Relaxed structures: R-3 BaSnF6(10-10) on Pm-3m LaAlO3(100)

1 cell of BaSnF6(10-10) on 4 of LaAlO3(100), with [0001] along [010]; the film is strained by +3.2% and +3.1% in the plane and −1.1% along its normal. The learned potential PET-MAD placed the film on the substrate, for up to three pairs of terminations. DFT then relaxed up to 6 Å on each side of the interface, with the rest of the substrate held and the rest of the film rigid, and the same atoms of each slab alone.

The interface (20 Al, 9 Ba, 54 F, 20 La, 60 O and 9 Sn atoms), relaxed in r2SCAN+rVV10:
172
Lattice="7.5497 0 0 0 7.5497 0 0 0 51.84" pbc="T T F"
O 5.663 3.775 6.585
O 1.887 1.883 7.89
La 3.934 3.773 7.878
La 7.397 3.777 7.876
O 1.878 5.673 7.891
O 5.656 1.515 8.039
O 5.662 6.032 8.04
La 3.807 -0.001 8.158
La 7.521 7.549 8.158
O 5.663 3.773 9.67
Al 1.887 1.929 9.821
Al 1.886 5.62 9.822
O 1.889 0 9.856
O 0 1.873 9.871
O 3.774 1.874 9.874
Al 5.662 1.863 9.9
O 0 5.674 9.876
O 3.774 5.673 9.872
Al 5.662 5.685 9.901
O 1.887 3.775 9.956
O 5.662 7.548 10.162
La 0.033 0.003 11.794
La 3.739 0.002 11.793
O 1.886 1.855 11.77
O 5.664 2.01 11.772
La 0.015 3.777 11.763
La 3.756 3.777 11.762
O 5.661 5.537 11.771
O 1.888 5.694 11.77
O 1.887 0 13.659
O 5.662 0 13.659
O 0 1.887 13.659
Al 1.887 1.887 13.659
O 3.775 1.887 13.659
Al 5.662 1.887 13.659
O 1.887 3.775 13.659
O 5.662 3.775 13.659
O 0 5.662 13.659
Al 1.887 5.662 13.659
O 3.775 5.662 13.659
Al 5.662 5.662 13.659
La 0 0 15.546
La 3.775 0 15.546
O 1.887 1.887 15.546
O 5.662 1.887 15.546
La 0 3.775 15.546
La 3.775 3.775 15.546
O 1.887 5.662 15.546
O 5.662 5.662 15.546
O 1.887 0 17.434
O 5.662 0 17.434
O 0 1.887 17.434
Al 1.887 1.887 17.434
O 3.775 1.887 17.434
Al 5.662 1.887 17.434
O 1.887 3.775 17.434
O 5.662 3.775 17.434
O 0 5.662 17.434
Al 1.887 5.662 17.434
O 3.775 5.662 17.434
Al 5.662 5.662 17.434
La 0 0 19.321
La 3.775 0 19.321
O 1.887 1.887 19.321
O 5.662 1.887 19.321
La 0 3.775 19.321
La 3.775 3.775 19.321
O 1.887 5.662 19.321
O 5.662 5.662 19.321
O 5.733 3.775 21.137
O 1.964 0.001 21.173
O 7.547 1.814 21.19
Al 1.894 1.873 21.207
Al 5.657 1.901 21.228
O 3.776 1.954 21.245
O 1.829 3.775 21.221
O 3.776 5.596 21.232
Al 5.654 5.649 21.228
Al 1.897 5.677 21.207
O 7.547 5.735 21.2
O 5.593 0 21.298
La 0.021 3.776 22.99
La 0.028 0.001 23.093
O 1.81 1.851 23.102
O 5.719 2.063 23.15
La 3.763 3.777 23.148
O 1.834 5.704 23.1
La 3.77 7.549 23.15
O 5.699 5.487 23.151
O 5.797 0.001 24.735
O 1.764 0.001 24.929
O 3.782 1.875 24.893
O 1.908 3.782 24.882
O 3.788 5.673 24.931
Al 1.965 1.794 24.985
Al 1.969 5.76 24.984
Al 5.612 1.735 25.057
O 7.475 2.185 25.127
O 7.477 5.36 25.093
Al 5.618 5.819 25.062
F 5.524 3.767 25.264
Sn 0.353 3.781 26.28
F 5.552 1.729 26.875
F 1.791 2.33 26.859
F 1.731 5.245 26.877
F 5.644 5.792 26.88
Ba 3.974 3.797 27.433
F 0.651 0.142 27.676
F 7.126 3.725 28.058
F 3.423 6.431 28.32
F 3.286 1.419 28.765
Ba 5.799 0.061 28.959
Sn 1.958 7.525 29.11
F 0.752 6.015 29.626
F 2.945 4.101 29.82
F 0.721 1.269 30.032
F 5.416 2.691 30.027
F 5.499 5.219 30.604
F 2.992 7.228 30.758
Ba 0.539 3.811 31.177
Sn 4.293 3.777 31.256
F 3.083 2.298 31.701
F 5.627 0.467 31.793
F 0.494 6.445 32.221
F 3.147 4.973 32.293
F 5.56 3.401 32.721
F 0.588 1.504 32.896
Sn 6.853 0.048 33.301
Ba 3.074 0.051 33.303
F 5.576 6.134 33.705
F 0.594 4.242 33.883
F 3.01 2.67 34.311
F 5.663 1.199 34.383
F 0.527 7.175 34.811
F 3.105 5.279 34.985
Sn 1.82 3.822 35.391
Ba 5.591 3.826 35.393
F 0.543 2.359 35.795
F 3.111 0.467 35.972
F 5.527 6.445 36.401
F 0.63 4.973 36.473
F 3.043 3.401 36.9
F 5.622 1.504 37.075
Sn 4.336 0.048 37.48
Ba 0.558 0.051 37.482
F 3.059 6.134 37.884
F 5.627 4.242 38.062
F 0.494 2.67 38.49
F 3.147 1.199 38.562
F 5.56 7.175 38.99
F 0.588 5.279 39.164
Sn 6.856 3.822 39.56
Ba 3.096 3.86 39.605
F 5.616 2.341 39.993
F 0.511 0.341 40.314
F 5.669 4.976 40.631
F 3.002 6.515 40.574
F 0.546 3.429 41.066
F 2.936 1.629 41.22
Ba 5.541 0.043 41.674
Sn 1.85 0.065 41.765
F 3.226 4.245 42.241
F 0.703 6.091 42.342
F 5.588 2.668 42.774
F 0.603 1.153 42.881
F 3.245 7.289 43.09
F 5.586 5.413 43.341
Ba 0.692 3.748 43.664
Sn 4.391 3.885 43.845
F 3.111 2.416 44.173
F 3.025 4.901 44.835
F 5.781 3.59 45.215

The strained slab of R-3 BaSnF6(10-10) alone (9 Ba, 54 F and 9 Sn atoms), relaxed in r2SCAN+rVV10:
72
Lattice="7.5497 0 0 0 7.5497 0 0 0 33.6" pbc="T T F"
F 5.405 4.077 7.026
F 0.607 2.759 7.39
F 0.524 5.247 8.032
Sn 6.803 3.78 8.383
Ba 2.94 3.909 8.533
F 5.632 2.246 8.887
F 0.405 0.371 9.116
F 3.027 6.48 9.325
F 5.618 5.001 9.451
F 2.95 1.553 9.84
F 0.44 3.425 9.964
Sn 1.8 0.043 10.436
Ba 5.657 0.058 10.536
F 0.714 6.034 10.98
F 3.107 4.212 11.13
F 0.66 1.157 11.619
F 5.553 2.701 11.563
F 3.136 7.309 11.881
F 5.582 5.328 12.208
Ba 0.563 3.805 12.599
Sn 4.353 3.84 12.633
F 3.113 2.353 13.027
F 5.642 0.487 13.2
F 0.509 6.465 13.628
F 3.162 4.993 13.7
F 5.575 3.42 14.128
F 0.604 1.524 14.302
Ba 3.089 0.071 14.71
Sn 6.868 0.067 14.708
F 5.591 6.154 15.112
F 0.609 4.262 15.289
F 3.026 2.69 15.718
F 5.679 1.218 15.79
F 0.542 7.195 16.218
F 3.12 5.298 16.392
Sn 1.835 3.842 16.797
Ba 5.606 3.846 16.799
F 0.558 2.379 17.201
F 3.126 0.487 17.379
F 5.542 6.465 17.807
F 0.645 4.993 17.879
F 3.059 3.42 18.307
F 5.637 1.524 18.482
Ba 0.573 0.071 18.889
Sn 4.352 0.067 18.887
F 3.074 6.154 19.291
F 5.642 4.262 19.468
F 0.509 2.69 19.897
F 3.162 1.218 19.969
F 5.575 7.195 20.397
F 0.604 5.298 20.571
Sn 6.872 3.842 20.967
Ba 3.112 3.88 21.012
F 5.631 2.36 21.4
F 0.526 0.361 21.721
F 5.684 4.995 22.037
F 3.017 6.534 21.98
F 0.561 3.449 22.472
F 2.951 1.648 22.627
Ba 5.556 0.063 23.08
Sn 1.865 0.084 23.172
F 3.241 4.265 23.648
F 0.718 6.111 23.749
F 5.603 2.688 24.181
F 0.618 1.173 24.288
F 3.26 7.309 24.496
F 5.601 5.433 24.748
Ba 0.707 3.768 25.07
Sn 4.406 3.905 25.251
F 3.127 2.435 25.58
F 3.04 4.92 26.241
F 5.796 3.61 26.622

The interface (20 Al, 9 Ba, 54 F, 20 La, 60 O and 9 Sn atoms), relaxed in r2SCAN+rVV10:
172
Lattice="7.5497 0 0 0 7.5497 0 0 0 53.76" pbc="T T F"
O 5.934 1.886 7.456
O 5.935 5.662 7.457
La 7.214 0.001 7.667
La 7.213 3.775 7.667
O 1.81 0 9.147
O 1.813 3.774 9.149
O 0.097 1.887 9.302
Al 5.506 1.888 9.3
O 0.097 5.66 9.302
Al 5.505 5.664 9.299
O 5.719 0 9.44
O 5.716 3.775 9.44
Al 1.943 1.887 9.485
O 3.734 1.888 9.541
Al 1.943 5.662 9.485
O 3.733 5.665 9.54
La 3.81 0.002 11.231
La 3.811 3.779 11.229
La 7.515 0.005 11.265
O 1.842 1.884 11.286
O 5.708 1.887 11.252
La 7.513 3.778 11.265
O 1.843 5.661 11.286
O 5.706 5.66 11.253
O 1.887 0 13.151
O 5.662 0 13.151
O 0 1.887 13.151
Al 1.887 1.887 13.151
O 3.775 1.887 13.151
Al 5.662 1.887 13.151
O 1.887 3.775 13.151
O 5.662 3.775 13.151
O 0 5.662 13.151
Al 1.887 5.662 13.151
O 3.775 5.662 13.151
Al 5.662 5.662 13.151
La 0 0 15.038
La 3.775 0 15.038
O 1.887 1.887 15.038
O 5.662 1.887 15.038
La 0 3.775 15.038
La 3.775 3.775 15.038
O 1.887 5.662 15.038
O 5.662 5.662 15.038
O 1.887 0 16.926
O 5.662 0 16.926
O 0 1.887 16.926
Al 1.887 1.887 16.926
O 3.775 1.887 16.926
Al 5.662 1.887 16.926
O 1.887 3.775 16.926
O 5.662 3.775 16.926
O 0 5.662 16.926
Al 1.887 5.662 16.926
O 3.775 5.662 16.926
Al 5.662 5.662 16.926
La 0 0 18.813
La 3.775 0 18.813
O 1.887 1.887 18.813
O 5.662 1.887 18.813
La 0 3.775 18.813
La 3.775 3.775 18.813
O 1.887 5.662 18.813
O 5.662 5.662 18.813
O 5.756 0.004 20.629
O 1.806 0.002 20.748
O 3.772 1.798 20.701
Al 1.887 1.906 20.705
Al 5.663 1.88 20.704
O 0.001 1.979 20.725
O 1.981 3.774 20.671
O 0.003 5.57 20.723
Al 1.888 5.645 20.705
Al 5.662 5.671 20.695
O 3.77 5.755 20.687
O 5.574 3.772 20.776
La 3.751 0.011 22.545
La 0.009 0.012 22.593
O 5.628 1.74 22.607
O 1.912 1.951 22.612
La 3.757 3.762 22.65
O 1.924 5.601 22.613
O 5.618 5.815 22.564
La 0.032 3.766 22.651
O 5.751 3.785 24.313
Al 5.688 5.622 24.348
O 2.034 0.005 24.355
Al 5.701 1.941 24.446
O 7.509 5.81 24.437
O 7.521 1.72 24.453
Al 1.803 1.859 24.522
O 1.826 3.772 24.499
Al 1.804 5.691 24.493
O 3.825 1.982 24.595
O 3.85 5.543 24.604
O 5.54 7.508 24.812
La 3.651 0 26.226
O 2.042 5.883 26.365
O 2.031 1.69 26.468
F 5.677 2.128 26.545
La 3.05 3.804 26.457
Ba 0.04 7.445 26.689
F 0.274 4.036 27.036
F 5.283 4.958 27.191
Sn 6.301 3.42 28.02
F 7.321 1.877 28.671
F 4.507 2.795 28.663
F 2.297 4.466 28.818
F 3.709 7.062 28.812
F 1.178 7.167 29.388
F 6.679 4.498 29.595
Sn 2.598 5.993 30.076
Ba 2.287 2.187 30.257
F 4.111 4.907 30.656
F 5.923 7.315 30.817
F 1.403 4.913 31.221
F 7.369 2.333 31.272
F 2.866 7.361 31.491
F 4.732 2.244 31.73
Ba 6.293 4.878 32.217
Sn 6.223 1.049 32.259
F 0.236 7.438 32.684
F 2.029 2.338 32.842
F 3.601 4.754 33.27
F 5.072 7.407 33.343
F 6.645 2.271 33.77
F 0.992 4.849 33.945
Sn 2.449 3.564 34.35
Ba 2.445 7.335 34.352
F 3.912 2.287 34.754
F 5.804 4.854 34.932
F 1.298 2.374 35.432
F 7.376 7.271 35.36
F 2.87 4.787 35.86
F 4.767 7.365 36.034
Ba 6.22 2.301 36.442
Sn 6.223 6.08 36.44
F 0.137 4.803 36.844
F 2.029 7.371 37.021
F 3.601 2.238 37.449
F 5.072 4.891 37.522
F 6.645 7.304 37.95
F 0.992 2.332 38.124
Sn 2.449 1.047 38.529
Ba 2.445 4.818 38.531
F 3.912 7.32 38.933
F 5.804 2.338 39.111
F 7.376 4.754 39.539
F 1.298 7.407 39.611
F 2.87 2.271 40.039
F 4.767 4.849 40.214
Sn 6.223 3.567 40.609
Ba 6.186 7.357 40.654
F 0.156 2.327 41.042
F 2.155 4.771 41.363
F 3.531 7.262 41.623
F 5.07 2.38 41.68
F 6.617 4.807 42.114
F 0.868 7.196 42.269
Ba 2.453 2.252 42.723
Sn 2.431 6.11 42.814
F 5.801 7.487 43.29
F 3.954 4.963 43.391
F 7.377 2.298 43.823
F 1.343 4.863 43.93
F 2.756 7.505 44.139
F 4.633 2.297 44.39
Ba 6.298 4.952 44.713
Sn 6.16 1.102 44.894
F 0.081 7.372 45.222
F 5.145 7.285 45.884
F 6.455 2.492 46.264

The interface (20 Al, 9 Ba, 54 F, 20 La, 60 O and 9 Sn atoms), relaxed in r2SCAN+rVV10:
172
Lattice="7.5497 0 0 0 7.5497 0 0 0 51.84" pbc="T T F"
Al 5.663 1.917 6.726
O 0.111 2.016 6.672
O 3.663 2.019 6.67
O 0.109 5.532 6.672
O 3.662 5.53 6.671
Al 5.663 5.633 6.726
O 5.662 7.549 6.683
Al 1.887 1.713 6.831
O 5.663 3.774 6.772
Al 1.886 5.838 6.832
O 1.888 0 6.961
La 3.841 3.777 8.546
La 7.483 3.776 8.547
La 3.849 0.001 8.552
La 7.475 0.002 8.552
O 5.661 1.831 8.568
O 1.887 2.134 8.575
O 1.887 5.41 8.574
O 5.661 5.715 8.568
O 1.886 7.548 10.341
O 5.661 3.774 10.426
Al 1.888 1.913 10.458
O 3.782 1.868 10.456
Al 5.662 1.879 10.477
O 7.543 1.874 10.456
Al 1.888 5.634 10.458
O 3.781 5.678 10.456
Al 5.662 5.668 10.476
O 7.543 5.672 10.456
O 5.666 7.549 10.486
O 1.892 3.774 10.592
La 0 0 12.339
La 3.775 0 12.339
O 1.887 1.887 12.339
O 5.662 1.887 12.339
La 0 3.775 12.339
La 3.775 3.775 12.339
O 1.887 5.662 12.339
O 5.662 5.662 12.339
O 1.887 0 14.226
O 5.662 0 14.226
O 0 1.887 14.226
Al 1.887 1.887 14.226
O 3.775 1.887 14.226
Al 5.662 1.887 14.226
O 1.887 3.775 14.226
O 5.662 3.775 14.226
O 0 5.662 14.226
Al 1.887 5.662 14.226
O 3.775 5.662 14.226
Al 5.662 5.662 14.226
La 0 0 16.114
La 3.775 0 16.114
O 1.887 1.887 16.114
O 5.662 1.887 16.114
La 0 3.775 16.114
La 3.775 3.775 16.114
O 1.887 5.662 16.114
O 5.662 5.662 16.114
O 1.887 0 18.001
O 5.662 0 18.001
O 0 1.887 18.001
Al 1.887 1.887 18.001
O 3.775 1.887 18.001
Al 5.662 1.887 18.001
O 1.887 3.775 18.001
O 5.662 3.775 18.001
O 0 5.662 18.001
Al 1.887 5.662 18.001
O 3.775 5.662 18.001
Al 5.662 5.662 18.001
La 3.803 0.002 19.861
O 5.619 1.856 19.904
O 1.924 2.011 19.904
La 0.002 3.775 19.902
La 3.787 3.772 19.895
O 1.863 5.549 19.902
O 5.666 5.701 19.901
La 7.532 7.543 19.877
O 2.001 0.006 21.535
O 0.002 1.765 21.713
O 5.777 3.778 21.721
O 5.543 0.003 21.833
Al 1.87 1.867 21.793
Al 5.67 1.929 21.837
O 3.763 5.553 21.782
Al 5.642 5.63 21.837
Al 1.879 5.692 21.785
O 7.539 5.772 21.814
O 3.77 2.001 21.896
O 1.768 3.776 22.009
La 3.72 0.01 23.542
La 7.541 0.02 23.564
O 1.822 1.521 23.674
O 5.825 1.933 23.742
O 1.943 6.021 23.651
La 3.572 3.809 23.758
La 7.519 3.815 23.784
O 5.611 5.62 23.77
O 1.814 3.776 25.161
F 3.986 1.737 25.628
F 7.129 0.757 25.978
F 6.501 3.354 26.194
Sn 5.604 1.724 26.832
Ba 1.731 2.3 27.064
F 4.783 0.006 27.312
F 7.123 5.958 27.577
F 4.416 2.917 27.89
F 2.283 4.781 28.017
F 6.837 1.71 28.394
F 1.932 7.402 28.441
Sn 0.908 5.823 28.998
Ba 4.755 5.605 29.08
F 7.408 4.199 29.483
F 2.113 2.399 29.72
F 4.554 0.79 30.031
F 7.183 6.887 30.086
F 2.167 5.537 30.509
F 4.685 3.401 30.688
Sn 3.409 1.943 31.143
Ba 7.194 1.95 31.114
F 2.147 0.489 31.576
F 4.722 6.167 31.711
F 7.139 4.595 32.14
F 2.242 3.124 32.212
F 4.655 1.551 32.639
F 7.233 7.204 32.814
Sn 5.948 5.748 33.219
Ba 2.169 5.752 33.221
F 4.671 4.284 33.623
F 7.239 2.393 33.801
F 2.105 0.821 34.229
F 4.758 6.899 34.301
F 7.172 5.326 34.729
F 2.2 3.429 34.904
Sn 0.915 1.973 35.309
Ba 4.686 1.977 35.311
F 7.188 0.509 35.713
F 2.206 6.167 35.89
F 4.622 4.595 36.319
F 7.275 3.124 36.391
F 2.139 1.551 36.819
F 4.717 7.204 36.993
Sn 3.432 5.748 37.399
Ba 7.202 5.752 37.401
F 2.154 4.284 37.803
F 4.722 2.393 37.98
F 7.139 0.821 38.408
F 2.242 6.899 38.48
F 4.655 5.326 38.908
F 7.233 3.429 39.083
Ba 2.192 2.011 39.523
Sn 5.952 1.973 39.478
F 4.711 0.491 39.911
F 7.156 6.041 40.232
F 4.764 3.126 40.549
F 2.097 4.665 40.492
F 7.191 1.579 40.984
F 2.031 7.329 41.138
Ba 4.636 5.744 41.592
Sn 0.945 5.765 41.683
F 2.321 2.395 42.16
F 7.347 4.242 42.261
F 4.683 0.819 42.692
F 7.248 6.853 42.799
F 2.34 5.44 43.008
F 4.681 3.563 43.26
Ba 7.337 1.899 43.582
Sn 3.486 2.036 43.763
F 2.207 0.566 44.092
F 2.12 3.051 44.753
F 4.877 1.741 45.133
